Relaxed point defects in LaCuOSe (P4/nmm)

Each is one defect in a periodic cell, named by the atoms that it adds and removes. Nearby atoms may have rearranged, and its site needn't be the most stable one. Unless it was free, the lattice is the bulk crystal's, which may come from another functional.

La in place of one Se atom (Cu16La17O16Se15, charge -2, atomic moments summing to 0.7 μB), loosely relaxed in r2SCAN:
64
Lattice="-8.1143 -8.1143 0 8.1143 -8.1143 0 0 -8.1143 8.8152" pbc="T T T"
O -0.999 -15.205 0.035
O 1.014 -13.18 0.006
O -1.065 -11.183 0.005
O 3.091 -11.185 0.014
O 5.141 -9.153 0.025
O -7.101 -9.093 0.047
O -3.105 -9.147 0.035
O -5.089 -7.094 0.033
O -3.044 -5.092 0.007
La 1.01 -11.132 1.206
La -3.046 -7.101 1.235
La 5.057 -7.102 1.216
La 1.011 -3.052 1.234
La 1.01 -15.169 1.342
La -3.076 -11.199 1.294
La 5.102 -11.201 1.291
La 1.009 -7.118 1.258
Se -1.101 -13.161 2.837
Se -5.037 -9.241 2.849
Se -1.07 -17.367 2.86
Se -5.109 -13.222 2.907
Se 3.115 -13.178 2.857
Se -1.01 -9.141 2.898
Se 3.02 -9.121 2.886
Se -0.981 -5.126 2.903
Cu 1 -16.568 4.108
Cu -3.091 -9.112 4.343
Cu 5.073 -9.131 4.335
Cu -0.937 -19.315 4.385
Cu -3.029 -13.286 4.367
Cu 5.058 -13.285 4.364
Cu -7.1 -13.055 4.429
Cu -0.937 -11.264 4.377
Cu -5.117 -11.175 4.399
Cu 3.037 -11.227 4.35
Cu 1.01 -8.959 4.376
Cu -0.952 -7.138 4.381
Cu 3.009 -7.123 4.388
Cu -0.86 -14.924 4.731
Cu 2.866 -14.926 4.746
Cu 0.99 -13.38 5.134
Se -3.017 -11.199 5.8
Se 5.078 -11.202 5.8
Se 1.041 -10.962 5.817
Se 1.023 -19.166 5.906
Se -3.155 -15.265 5.853
Se 5.209 -15.262 5.851
Se 1.023 -6.991 5.893
La 1.006 -15.697 6.778
La -1.261 -17.372 7.543
La 3.3 -17.385 7.526
La -1.06 -13.114 7.539
La 3.09 -13.105 7.531
La -1.011 -21.325 7.594
La -5.132 -17.22 7.595
La -5.077 -13.211 7.596
La -0.949 -9.104 7.59
O -0.989 -15.241 8.708
O 3.019 -15.245 8.667
O 1.007 -17.26 8.801
O 1.011 -13.222 8.768
O 5.065 -13.204 8.813
O -0.997 -11.146 8.801
O 3.028 -11.142 8.804

La in place of one Se atom (Cu16La17O16Se15, charge -4, atomic moments summing to 1.9 μB), loosely relaxed in r2SCAN:
64
Lattice="-8.1143 -8.1143 0 8.1143 -8.1143 0 0 -8.1143 8.8152" pbc="T T T"
O -5.077 -11.113 0.016
O -7.092 -9.098 0.023
O -0.998 -2.991 0.022
O 1.019 -5.072 0.059
La 1.015 -11.135 1.182
La -3.032 -7.137 1.181
La 5.062 -7.132 1.19
La 1.017 -15.188 1.313
La 5.076 -11.157 1.259
La -3.049 -11.149 1.263
La 1.016 -7.152 1.279
La 1.02 -3.004 1.263
Se -1.144 -13.164 2.589
Se 3.168 -13.171 2.578
Se -1.031 -9.104 2.826
Se 3.056 -9.104 2.824
Se -1.055 -17.353 2.897
Se -5.105 -13.226 2.867
Se -5.04 -9.229 2.905
Se -1.006 -5.102 2.863
Cu 0.954 -16.42 4.19
Cu 1.022 -8.785 4.184
Cu 5.105 -13.466 4.262
Cu -3.121 -13.389 4.288
Cu -3.025 -9.134 4.319
Cu 5.041 -9.127 4.326
Cu -7.119 -13.077 4.365
Cu -5.107 -11.214 4.375
Cu 7.166 -11.207 4.386
Cu -0.996 -7.154 4.364
Cu 3.08 -7.16 4.369
Cu -0.743 -14.575 4.642
Cu 2.673 -14.603 4.575
Cu 3.084 -12.097 4.768
Cu -1.07 -12.041 4.755
Cu 0.992 -13.044 5.22
Se 1.017 -10.666 5.689
Se -3.047 -11.189 5.792
Se 5.074 -11.198 5.77
Se 1.028 -19.3 5.88
Se -3.091 -15.284 5.853
Se 5.17 -15.297 5.861
Se 1.029 -6.968 5.863
La 1.018 -15.207 6.837
La -1.137 -17.377 7.464
La 3.184 -17.375 7.473
La -5.11 -17.235 7.545
La -1.001 -21.327 7.564
La -5.082 -13.212 7.564
La -1.079 -13.099 7.63
La 3.124 -13.109 7.611
La -0.962 -9.113 7.556
O 1.021 -17.263 8.709
O -0.997 -15.26 8.738
O 3.038 -15.257 8.734
O -3.013 -21.299 8.798
O 1.015 -21.304 8.782
O -1.021 -19.286 8.778
O 3.059 -19.29 8.784
O -3.074 -17.269 8.776
O 5.115 -17.269 8.783
O -5.093 -15.241 8.779
O 7.128 -15.227 8.792
O -3.075 -13.198 8.795

La in place of one Cu atom (Cu15La17O16Se16, charge +2), loosely relaxed in r2SCAN:
64
Lattice="-8.1143 -8.1143 0 8.1143 -8.1143 0 0 -8.1143 8.8152" pbc="T T T"
O 1.011 -13.181 0.016
O -5.073 -11.159 0.01
O 3.041 -11.148 0.009
O -7.103 -9.13 0.017
O -3.046 -9.128 0.016
O -3.046 -5.065 0.018
O -5.074 -7.098 0.06
La 0.946 -15.212 1.172
La -3.028 -11.184 1.22
La 0.994 -11.125 1.219
La 5.082 -11.126 1.223
La -2.988 -7.096 1.167
La 1.029 -7.098 1.207
La 5.052 -7.097 1.203
La 0.994 -3.073 1.219
Se -1.049 -17.24 2.91
Se -5.077 -13.238 2.89
Se -1.053 -13.178 2.9
Se 3.028 -12.896 2.945
Se -5.07 -9.41 2.927
Se -0.982 -9.127 2.898
Se 3.036 -9.078 2.894
Se -0.983 -5.066 2.904
Cu -1.219 -15.202 4.321
Cu -0.813 -7.095 4.323
Cu -1.008 -19.271 4.417
Cu 0.866 -17.465 4.364
Cu -3.079 -17.194 4.397
Cu -5.071 -15.217 4.416
La 3.05 -15.216 4.374
Cu -3.089 -13.228 4.39
Cu 0.819 -13.006 4.416
Cu 5.25 -12.982 4.391
Cu -1.011 -11.155 4.41
Cu -2.852 -9.318 4.391
Cu 1.038 -9.086 4.39
Cu 1.047 -5.117 4.395
Cu -5.069 -11.392 4.504
Cu 3.049 -10.907 4.526
Se 1.018 -19.308 5.911
Se -3.081 -15.209 5.925
Se 0.778 -15.216 5.879
Se 5.316 -15.212 5.891
Se -3.034 -11.195 5.905
Se 1.006 -11.116 5.909
Se 5.083 -11.116 5.913
Se 1.056 -7.104 5.924
La -0.988 -21.277 7.579
La -1.039 -17.253 7.58
La 3.044 -17.294 7.638
La -5.076 -17.229 7.606
La -5.074 -13.195 7.61
La -1.041 -13.172 7.579
La 3.041 -13.126 7.64
La -0.986 -9.147 7.58
O -1.016 -19.265 8.81
O 1.007 -17.236 8.791
O 5.074 -17.238 8.795
O -1.016 -15.212 8.807
O 3.042 -15.211 8.762
O 7.107 -15.212 8.795
O 1.004 -13.188 8.791
O 5.073 -13.186 8.793
O -1.018 -11.159 8.812

Cu in place of one O atom (Cu17La16O15Se16, charge +1), relaxed in r2SCAN:
64
Lattice="-8.1143 -8.1143 0 8.1143 -8.1143 0 0 -8.1143 8.8152" pbc="T T T"
O -3.028 -13.2 0.022
O 1.05 -13.231 0.014
O -1.003 -11.168 0.009
O 3.062 -11.097 0.016
O -7.062 -9.081 0.016
O 1.01 -9.12 0.009
O 5.087 -9.113 0.02
O -1.04 -7.101 0.007
O 3.039 -7.101 0.045
O 1.008 -5.083 0.009
O 3.062 -3.103 0.018
O -1.002 -3.034 0.006
O -1.009 -15.213 0.08
La 1.026 -11.175 1.228
La -3.058 -7.1 1.171
La 1.025 -3.026 1.227
La -3.028 -11.174 1.258
La 5.086 -11.141 1.254
La 0.989 -7.101 1.264
La 5.058 -7.099 1.28
La 0.857 -15.213 1.501
Se 3.031 -13.225 2.885
Se -5.088 -9.095 2.886
Se -1.04 -9.128 2.915
Se -1.05 -5.069 2.9
Se -1.046 -17.248 2.978
Se -5.084 -13.167 2.962
Se -1.032 -13.178 2.987
Se 3.033 -9.148 2.952
Cu -1.204 -7.092 4.311
Cu -0.947 -19.305 4.376
Cu -3.083 -17.227 4.44
Cu 1.03 -17.234 4.388
Cu -5.02 -15.215 4.402
Cu 3.049 -15.221 4.436
Cu 5.019 -13.253 4.369
Cu -3.063 -13.205 4.441
Cu 1.044 -13.194 4.401
Cu 3.073 -11.228 4.388
Cu -5.045 -11.091 4.39
Cu -0.937 -11.122 4.4
Cu 0.997 -9.217 4.368
Cu -3.097 -9.048 4.368
Cu 0.973 -4.988 4.363
Cu -1.085 -15.222 4.498
Se 5.133 -11.213 5.83
Se -2.981 -11.095 5.826
Se 0.958 -7.102 5.76
Se 1.03 -19.229 5.875
Se -3.068 -15.215 5.938
Se 1.008 -15.218 5.874
Se 5.054 -15.209 5.929
Se 1.043 -11.2 5.886
La -4.967 -17.527 7.409
La -4.967 -12.899 7.404
La -0.982 -21.321 7.619
La -0.996 -17.252 7.588
La 3.057 -17.192 7.597
La -0.997 -13.18 7.587
La 3.055 -13.237 7.6
La -0.979 -9.107 7.621
Cu -6.083 -15.21 7.953
O -3.083 -17.248 8.784
O -3.085 -13.182 8.779

Cu in place of one O atom (Cu17La16O15Se16, charge +3), loosely relaxed in r2SCAN:
64
Lattice="-8.1143 -8.1143 0 8.1143 -8.1143 0 0 -8.1143 8.8152" pbc="T T T"
O -0.959 -15.216 0.012
O -0.979 -11.189 0.01
O 1.024 -9.143 0.04
O -3.127 -9.03 0.002
O 3.05 -7.102 0.026
O -3.127 -5.172 0
O 1.021 -5.058 0.043
O -0.979 -3.013 0.011
O -0.983 -7.1 0.072
La 1.054 -11.185 1.209
La 5.068 -11.169 1.239
La -3.043 -11.149 1.242
La 5.068 -7.101 1.228
La 1.052 -3.019 1.215
La 1.061 -7.1 1.3
La -2.89 -7.1 1.353
La 0.847 -15.215 1.678
Se 3.04 -13.231 2.915
Se -5.035 -13.13 2.922
Se -1.016 -9.16 2.923
Se 3.078 -9.183 2.916
Se -5.072 -9.076 2.914
Se -1.029 -5.041 2.929
Se -1.033 -17.254 2.981
Se -1.024 -13.165 2.991
Cu -4.851 -15.214 4.287
Cu -7.08 -12.974 4.31
Cu 1.046 -9.34 4.311
Cu -1.202 -7.105 4.346
Cu -0.961 -19.271 4.428
Cu 1.056 -17.273 4.425
Cu -3.051 -17.208 4.43
Cu -3.044 -13.22 4.438
Cu 1.067 -13.15 4.44
Cu 5.04 -13.215 4.391
Cu 3.045 -11.211 4.425
Cu -5.071 -11.095 4.415
Cu -0.953 -11.142 4.436
Cu -3.063 -9.098 4.381
Cu -1.107 -15.213 4.469
Cu 3.052 -15.213 4.486
Se 1.046 -7.1 5.512
Se -3.014 -11.131 5.849
Se 1.025 -19.244 5.928
Se 0.98 -15.216 5.873
Se 5.065 -15.215 5.925
Se 1.03 -11.18 5.937
Se 5.104 -11.181 5.854
Se -3.073 -15.217 5.973
La -4.988 -17.424 7.412
La -4.988 -13.007 7.409
La -1.069 -21.274 7.574
La -0.987 -17.225 7.626
La 3.039 -17.211 7.587
La -0.987 -13.204 7.623
La 3.036 -13.221 7.591
La -1.069 -9.157 7.572
Cu -7.02 -15.22 7.773
O 1.214 -21.588 8.788
O -3.029 -21.293 8.814
O 3.05 -19.283 8.781
O 5.085 -17.252 8.812
O -6.9 -16.963 8.791
O 3.05 -11.148 8.785

Cu in place of one O atom (Cu17La16O15Se16, charge -1), relaxed in r2SCAN:
64
Lattice="-8.1143 -8.1143 0 8.1143 -8.1143 0 0 -8.1143 8.8152" pbc="T T T"
O -1.024 -11.151 0.003
O 3.035 -11.117 0.009
O -3.051 -9.119 0.012
O -0.962 -7.101 0.017
O -3.051 -5.083 0.013
O -1.024 -3.051 0.003
O 3.034 -3.084 0.009
O 0.99 -1.018 0
Cu -4.962 -7.101 0.054
La 1.009 -11.17 1.228
La 5.059 -11.176 1.223
La -3.055 -11.14 1.223
La 1.042 -7.1 1.247
La 5.056 -7.099 1.234
La 1.009 -3.031 1.229
La 0.845 -15.214 1.33
La -2.794 -7.1 1.494
Se 3.028 -13.233 2.818
Se -5.079 -9.071 2.819
Se -1.01 -17.235 2.943
Se -1.02 -13.194 2.948
Se -5.075 -13.165 2.978
Se -0.997 -9.193 2.967
Se 3.043 -9.146 2.971
Se -1.004 -5.014 2.967
Cu -0.985 -19.218 4.413
Cu -3.05 -17.172 4.43
Cu 1.121 -17.235 4.374
Cu -5.071 -15.218 4.424
Cu -1.146 -15.221 4.431
Cu 3.037 -15.205 4.39
Cu -3.056 -13.248 4.437
Cu 1.109 -13.186 4.372
Cu 4.974 -13.177 4.353
Cu 3.037 -11.296 4.391
Cu -1.001 -11.207 4.426
Cu -5.075 -11.003 4.397
Cu -3.135 -9.139 4.356
Cu 1.043 -9.068 4.448
Cu -0.822 -7.107 4.376
Cu 1.034 -5.13 4.45
Se 5.105 -15.215 5.802
Se 0.994 -19.27 5.886
Se 1 -15.213 5.851
Se -3.027 -11.162 5.869
Se 0.993 -11.158 5.885
Se 5.092 -11.15 5.859
Se -3.069 -15.215 5.955
Se 1.055 -7.1 5.967
La -5.079 -17.422 7.416
La -5.08 -13.007 7.416
La -1.009 -21.293 7.576
La -1.039 -17.235 7.603
La 3.04 -17.23 7.559
La -1.039 -13.196 7.603
La 3.039 -13.197 7.558
La -1.009 -9.136 7.577
O 0.99 -21.298 8.814
O 1.02 -17.234 8.812
O 5.057 -17.241 8.807
O 3.047 -15.214 8.805
O 7.04 -15.215 8.773
O 1.02 -13.194 8.812
O 5.057 -13.188 8.805

Cu in place of one O atom (Cu17La16O15Se16, charge +2, atomic moments summing to 0.5 μB), relaxed in r2SCAN:
64
Lattice="-8.1143 -8.1143 0 8.1143 -8.1143 0 0 -8.1143 8.8152" pbc="T T T"
O -3.034 -13.188 0.012
O -0.982 -11.193 0.008
O 1.021 -9.139 0.032
O 5.08 -9.128 0.009
O -0.999 -7.101 0.039
O 3.04 -7.102 0.034
O 1.019 -5.063 0.031
O -0.983 -3.01 0.004
O -1.014 -15.215 0.078
La 1.043 -11.193 1.214
La 5.081 -11.154 1.248
La 1.04 -3.01 1.214
La -3.032 -11.165 1.252
La -2.945 -7.101 1.284
La 1.03 -7.101 1.288
La 5.055 -7.101 1.266
La 0.835 -15.215 1.609
Se 3.033 -13.231 2.9
Se -5.051 -13.14 2.933
Se 3.064 -9.174 2.93
Se -5.08 -9.087 2.901
Se -1.029 -9.146 2.912
Se -1.041 -5.042 2.914
Se -1.033 -17.253 2.983
Se -1.023 -13.169 2.993
Cu -4.888 -15.213 4.319
Cu -7.1 -12.979 4.312
Cu 1.019 -9.315 4.319
Cu -1.229 -7.09 4.312
Cu -0.96 -19.276 4.425
Cu 1.043 -17.26 4.423
Cu -3.062 -17.235 4.438
Cu -3.049 -13.21 4.438
Cu 1.059 -13.166 4.432
Cu 5.023 -13.227 4.377
Cu 3.049 -11.219 4.416
Cu -5.061 -11.091 4.412
Cu -0.948 -11.133 4.434
Cu -3.067 -9.086 4.377
Cu -1.081 -15.219 4.489
Cu 3.049 -15.225 4.453
Se 0.995 -7.092 5.553
Se -3 -11.121 5.85
Se 1.035 -19.24 5.921
Se 1 -15.216 5.879
Se 5.055 -15.215 5.924
Se 1.04 -11.182 5.926
Se 5.111 -11.199 5.855
Se -3.057 -15.221 5.954
La -4.964 -17.437 7.43
La -4.964 -12.994 7.426
La -1.03 -21.318 7.598
La -0.981 -17.245 7.606
La 3.048 -17.209 7.591
La -0.982 -13.188 7.604
La 3.048 -13.222 7.594
La -1.031 -9.112 7.597
Cu -6.669 -15.214 7.801
O 1.11 -21.495 8.786
O 3.056 -19.266 8.807
O -3.085 -17.197 8.809
O -7.005 -17.049 8.786
O -3.086 -13.235 8.805
O 3.056 -11.166 8.81

Cu in place of one Se atom (Cu17La16O16Se15, charge -1), loosely relaxed in r2SCAN:
64
Lattice="-8.1143 -8.1143 0 8.1143 -8.1143 0 0 -8.1143 8.8152" pbc="T T T"
O 5.096 -9.129 0.049
O -1.018 -3.02 0.045
O -0.996 -15.206 0.059
O 1.012 -13.195 0.056
O 3.047 -11.177 0.057
O -7.095 -9.111 0.052
O -5.085 -7.097 0.06
O -3.059 -5.064 0.056
La -3.045 -11.16 1.115
La 0.99 -11.146 1.221
La -3.04 -7.116 1.224
La 1.019 -7.09 1.165
La 5.062 -7.074 1.212
La 1.032 -3.054 1.206
La 1.011 -15.209 1.332
La 5.074 -11.156 1.281
Se -1.151 -13.055 2.833
Se -4.955 -9.237 2.823
Se -5.123 -13.22 2.874
Se -0.981 -9.09 2.863
Se 3.045 -9.13 2.896
Se -1.028 -5.069 2.893
Se -0.891 -17.14 3.151
Se 2.908 -13.292 3.156
Cu -3.128 -13.166 4.372
Cu 5.06 -13.181 4.359
Cu -5.035 -11.225 4.38
Cu 7.142 -11.191 4.386
Cu -1.031 -11.064 4.395
Cu 3.054 -11.131 4.375
Cu -2.964 -9.158 4.364
Cu 1.02 -9.077 4.365
Cu 5.066 -9.093 4.361
Cu -0.931 -7.099 4.367
Cu 2.975 -7.118 4.371
Cu 0.984 -5.146 4.369
Cu 1.364 -17.34 4.629
Cu 0.61 -13.123 4.646
Cu 3.123 -15.643 4.705
Cu -1.11 -14.87 4.655
Cu 1.005 -15.225 5.638
Se 1.048 -19.398 5.886
Se -3.178 -15.192 5.89
Se 5.211 -15.22 5.869
Se -3.037 -11.151 5.889
Se 5.084 -11.142 5.851
Se 1.005 -11.045 5.879
Se 1.018 -7.107 5.916
La -0.989 -17.212 7.468
La 3.021 -13.211 7.471
La -0.994 -21.313 7.584
La 3.068 -17.264 7.566
La -5.086 -17.221 7.582
La -5.077 -13.2 7.631
La -1.035 -13.166 7.553
La -0.999 -9.11 7.627
O -0.995 -19.244 8.733
O -3.022 -17.219 8.74
O 1.01 -13.193 8.743
O 5.052 -13.204 8.724
O 3.026 -11.174 8.73
O 1.012 -17.23 8.752
O -1.008 -15.212 8.754
O 3.042 -15.212 8.753

Cu in place of one Se atom (Cu17La16O16Se15, charge -3), loosely relaxed in r2SCAN:
64
Lattice="-8.1143 -8.1143 0 8.1143 -8.1143 0 0 -8.1143 8.8152" pbc="T T T"
O -0.997 -15.217 0.004
O 1.01 -13.183 0.004
O 1.013 -1.02 0.004
O 1.019 -9.164 0.076
O -1.074 -7.1 0.106
O 3.111 -7.102 0.116
O 1.018 -5.038 0.072
La 1.02 -15.215 1.236
La -3.047 -11.151 1.186
La 5.066 -11.162 1.185
La 1.015 -7.1 1.191
La 1.014 -11.167 1.251
La -3.101 -7.1 1.255
La 5.118 -7.102 1.271
La 1.015 -3.038 1.251
Se -1.062 -17.349 2.904
Se -5.079 -13.198 2.937
Se -1.063 -13.074 2.911
Se 3.099 -13.087 2.9
Se -5.019 -9.229 2.905
Se -1.028 -9.111 2.926
Se 3.041 -9.119 2.934
Se -1.03 -5.084 2.921
Cu 1.001 -16.434 4.07
Cu 0.995 -13.988 4.074
Cu -2.99 -17.238 4.412
Cu -2.994 -13.188 4.412
Cu 5.012 -13.187 4.422
Cu -5.048 -11.209 4.437
Cu 7.09 -11.222 4.433
Cu -1.018 -11.078 4.442
Cu 3.085 -11.107 4.432
Cu 0.997 -9.15 4.425
Cu -3.107 -9.119 4.425
Cu -0.912 -7.098 4.372
Cu 2.951 -7.103 4.371
Cu 0.984 -5.055 4.422
Cu 3.026 -15.202 4.849
Cu -0.999 -15.22 4.897
Se 1.036 -11.194 5.848
Se 1.021 -19.244 5.852
Se -3.209 -15.214 5.868
Se 5.236 -15.212 5.872
Se -3.035 -11.154 5.909
Se 5.085 -11.16 5.915
Se 1.015 -7.101 5.908
Cu 1.026 -15.218 6.173
La -1.013 -21.283 7.586
La -5.073 -17.264 7.58
La -0.972 -17.168 7.564
La 3.01 -17.164 7.561
La -0.973 -13.264 7.558
La 3.009 -13.268 7.563
La -5.074 -13.166 7.582
La -1.006 -9.151 7.581
O -1.001 -19.264 8.79
O 3.035 -19.263 8.788
O -3.053 -17.225 8.786
O 5.08 -17.232 8.799
O -5.091 -15.216 8.806
O -3.052 -13.204 8.784
O 5.077 -13.198 8.804
O -1 -11.169 8.788
O 3.036 -11.167 8.789

Cu in place of one Se atom (Cu17La16O16Se15, charge -2, atomic moments summing to 0.6 μB), loosely relaxed in r2SCAN:
64
Lattice="-8.1143 -8.1143 0 8.1143 -8.1143 0 0 -8.1143 8.8152" pbc="T T T"
O 1.012 -13.177 0.002
O 1.013 -1.023 0.005
O 1.019 -9.164 0.086
O -1.059 -7.1 0.082
O 3.1 -7.102 0.112
O 1.017 -5.038 0.082
La 1.014 -15.213 1.21
La 5.067 -11.165 1.206
La -3.043 -11.15 1.206
La -3.081 -7.101 1.242
La 1.015 -7.1 1.21
La 1.01 -11.167 1.263
La 5.106 -7.101 1.265
La 1.011 -3.036 1.261
Se -1.071 -17.339 2.92
Se -5.082 -13.196 2.944
Se -1.067 -13.085 2.921
Se 3.072 -13.115 2.937
Se -5.041 -9.197 2.94
Se -1.028 -9.106 2.937
Se 3.038 -9.119 2.944
Se -1.034 -5.089 2.934
Cu 1.004 -16.458 4.049
Cu 1 -13.957 4.059
Cu -3.026 -17.253 4.418
Cu -7.129 -13.16 4.428
Cu -3.023 -13.182 4.411
Cu 5.044 -13.184 4.422
Cu -5.044 -11.213 4.441
Cu 7.088 -11.221 4.44
Cu -1.016 -11.082 4.443
Cu 3.082 -11.104 4.437
Cu 1.001 -9.157 4.434
Cu -3.068 -9.135 4.422
Cu -0.956 -7.099 4.405
Cu 2.997 -7.1 4.398
Cu -0.995 -15.214 4.711
Cu 3.036 -15.201 4.681
Se 1.019 -19.227 5.853
Se -3.115 -15.215 5.878
Se 5.154 -15.218 5.888
Se -3.033 -11.158 5.913
Se 1.032 -11.205 5.853
Se 5.08 -11.164 5.918
Se 1.02 -7.1 5.897
Cu 1.039 -15.215 6.141
La -1.01 -21.277 7.582
La -5.077 -17.27 7.575
La -0.966 -17.187 7.575
La 3.011 -17.184 7.585
La -5.077 -13.16 7.574
La -0.969 -13.244 7.571
La 3.012 -13.248 7.588
La -1.008 -9.153 7.584
O -1.004 -23.329 8.807
O -1.004 -19.259 8.799
O 3.036 -19.27 8.809
O -3.05 -17.232 8.794
O 5.081 -17.24 8.81
O -5.082 -15.215 8.793
O -3.051 -13.198 8.795
O 5.081 -13.19 8.811
O -1.006 -11.173 8.799
O 3.038 -11.16 8.81

Cu in place of one Se atom (Cu17La16O16Se15, charge -4, atomic moments summing to 0.5 μB), loosely relaxed in r2SCAN:
64
Lattice="-8.1143 -8.1143 0 8.1143 -8.1143 0 0 -8.1143 8.8152" pbc="T T T"
O -0.986 -15.215 0.026
O 1.015 -13.201 0.026
O -7.096 -9.117 0.025
O -5.097 -7.102 0.005
O 1.02 -9.185 0.087
O -1.083 -7.099 0.097
O 3.116 -7.101 0.108
O 1.019 -5.018 0.085
La 1.01 -7.102 1.149
La -3.041 -11.156 1.165
La 5.071 -11.159 1.156
La -3.091 -7.101 1.246
La 1.019 -15.218 1.302
La 1.01 -11.178 1.255
La 5.117 -7.101 1.259
La 1.012 -3.026 1.253
Se -1.059 -17.361 2.884
Se -5.074 -13.192 2.928
Se -1.059 -13.066 2.894
Se 3.103 -13.074 2.859
Se -5.012 -9.246 2.873
Se -1.034 -9.11 2.915
Se 3.05 -9.114 2.923
Se -1.031 -5.083 2.911
Cu 1.006 -16.483 4.208
Cu 1.002 -13.953 4.212
Cu -2.98 -17.245 4.4
Cu -2.984 -13.187 4.403
Cu 4.997 -13.199 4.401
Cu -5.063 -11.188 4.44
Cu 7.106 -11.207 4.431
Cu -1.01 -11.089 4.434
Cu 3.067 -11.126 4.418
Cu -3.121 -9.117 4.419
Cu 1.001 -9.107 4.376
Cu -0.913 -7.098 4.36
Cu 2.923 -7.093 4.366
Cu 0.987 -5.083 4.386
Cu 3.013 -15.205 4.911
Cu -0.985 -15.223 4.952
Se 1.021 -19.332 5.868
Se -3.217 -15.216 5.853
Se 5.239 -15.212 5.865
Se -3.035 -11.154 5.9
Se 5.084 -11.168 5.897
Se 1.031 -11.094 5.853
Se 1.005 -7.099 5.92
Cu 1.027 -15.219 6.232
La -0.947 -17.17 7.542
La 2.983 -17.167 7.537
La -0.944 -13.261 7.536
La 2.982 -13.262 7.539
La -1.008 -21.292 7.597
La -5.076 -17.255 7.579
La -5.078 -13.176 7.578
La -1.005 -9.139 7.596
O -0.995 -19.272 8.781
O 3.029 -19.273 8.777
O -3.052 -17.227 8.777
O 5.077 -17.226 8.786
O -3.052 -13.206 8.772
O 5.077 -13.203 8.79
O -0.994 -11.16 8.778
O 3.033 -11.158 8.78

Cu in place of one La atom (Cu17La15O16Se16, charge -2), relaxed in r2SCAN:
64
Lattice="-8.1143 -8.1143 0 8.1143 -8.1143 0 0 -8.1143 8.8152" pbc="T T T"
O -3.047 -13.177 0.034
O -5.06 -11.166 0.04
O -1.031 -11.148 0.034
O 3.057 -11.147 0.037
O -3.043 -9.136 0.034
O 1.013 -9.13 0.047
O 5.066 -9.136 0.036
O -3.045 -5.064 0.036
O -1.03 -3.052 0.036
O -1.02 -7.103 0.054
O 3.048 -7.102 0.052
O 1.011 -5.072 0.05
Cu 1.015 -15.208 0.19
La -3.047 -11.159 1.277
La 1.008 -11.243 1.254
La 5.068 -11.158 1.28
La -3.142 -7.1 1.262
La 1.012 -7.102 1.285
La 5.163 -7.097 1.262
La 1.007 -2.957 1.26
Se -1.027 -17.233 2.937
Se -1.014 -13.185 2.94
Se 3.025 -13.193 2.94
Se -5.073 -9.133 2.934
Se -5.077 -13.177 2.964
Se -1.014 -9.141 2.975
Se 3.04 -9.122 2.98
Se -1.043 -5.07 2.971
Cu -1.058 -19.229 4.412
Cu 1.008 -17.201 4.355
Cu -5.006 -15.191 4.442
Cu -0.955 -15.203 4.415
Cu 3.017 -15.224 4.406
Cu 1.006 -13.226 4.412
Cu 5.013 -13.151 4.414
Cu -7.12 -13.133 4.391
Cu -3.023 -13.145 4.371
Cu -1.018 -11.197 4.436
Cu 3.086 -11.191 4.401
Cu -5.009 -11.118 4.427
Cu -3.077 -9.172 4.395
Cu 1.012 -9.161 4.444
Cu 5.097 -9.164 4.407
Cu -1.028 -7.11 4.435
Se 1.017 -19.232 5.865
Se -2.996 -15.207 5.883
Se 1.028 -15.224 5.925
Se 5.047 -15.222 5.877
Se -3.027 -11.166 5.942
Se 1.033 -11.191 5.891
Se 5.067 -11.154 5.946
Se 1.028 -7.085 5.862
La -1.01 -21.3 7.588
La -5.078 -17.242 7.595
La -1.012 -17.242 7.634
La 3.046 -17.241 7.634
La -5.076 -13.186 7.589
La -1.013 -13.19 7.638
La 3.043 -13.189 7.639
La -1.007 -9.126 7.597
O 1.011 -21.205 8.717
O -5.01 -15.213 8.735
O 7.037 -15.211 8.736
O 1.013 -9.216 8.729

Cu in place of one La atom (Cu17La15O16Se16, charge -1, atomic moments summing to 1 μB), loosely relaxed in r2SCAN:
64
Lattice="-8.1143 -8.1143 0 8.1143 -8.1143 0 0 -8.1143 8.8152" pbc="T T T"
O -3.03 -13.189 0.023
O -1.007 -11.17 0.024
O 3.037 -11.17 0.025
O -5.076 -11.142 0.027
O -3.056 -9.12 0.022
O 5.082 -9.122 0.023
O -3.059 -5.076 0.024
O -1.009 -3.028 0.027
O 1.013 -9.139 0.065
O -1.026 -7.098 0.067
O 3.054 -7.099 0.066
O 1.012 -5.06 0.064
Cu 1.01 -15.224 0.181
La 1.011 -11.262 1.25
La -3.046 -11.156 1.267
La 5.067 -11.155 1.269
La -3.154 -7.099 1.252
La 1.011 -7.1 1.302
La 5.172 -7.098 1.251
La 1.011 -2.938 1.251
Se -5.073 -13.168 2.947
Se -1.036 -5.064 2.947
Se -1.037 -17.242 2.965
Se -1.015 -13.183 2.961
Se 3.034 -13.18 2.962
Se -5.065 -9.131 2.964
Se -1.035 -9.136 2.955
Se 3.043 -9.133 2.954
Cu 1.005 -17.2 4.38
Cu -4.997 -15.21 4.405
Cu -0.963 -15.207 4.429
Cu 3.012 -15.214 4.425
Cu 1.011 -13.223 4.425
Cu 5.039 -13.152 4.397
Cu -7.112 -13.127 4.384
Cu -3.034 -13.148 4.378
Cu -1.019 -11.181 4.428
Cu 3.092 -11.167 4.416
Cu -5.016 -11.132 4.428
Cu 7.077 -11.142 4.415
Cu -3.06 -9.157 4.424
Cu 0.998 -9.196 4.393
Cu 5.076 -9.155 4.426
Cu -1.063 -7.095 4.422
Se 1.025 -7.102 5.817
Se 1.022 -19.25 5.892
Se -3.019 -15.202 5.9
Se 1.022 -15.219 5.945
Se 5.055 -15.208 5.904
Se -3.027 -11.165 5.946
Se 1.03 -11.174 5.907
Se 5.081 -11.158 5.948
La -1.026 -21.284 7.557
La -5.051 -17.26 7.557
La -1.001 -17.232 7.64
La 3.035 -17.232 7.641
La -5.055 -13.171 7.559
La -1.002 -13.193 7.641
La 3.035 -13.193 7.642
La -1.031 -9.146 7.557
O -0.953 -23.331 8.754
O 1.013 -21.372 8.758
O -5.138 -15.217 8.758
O 1.013 -9.069 8.752
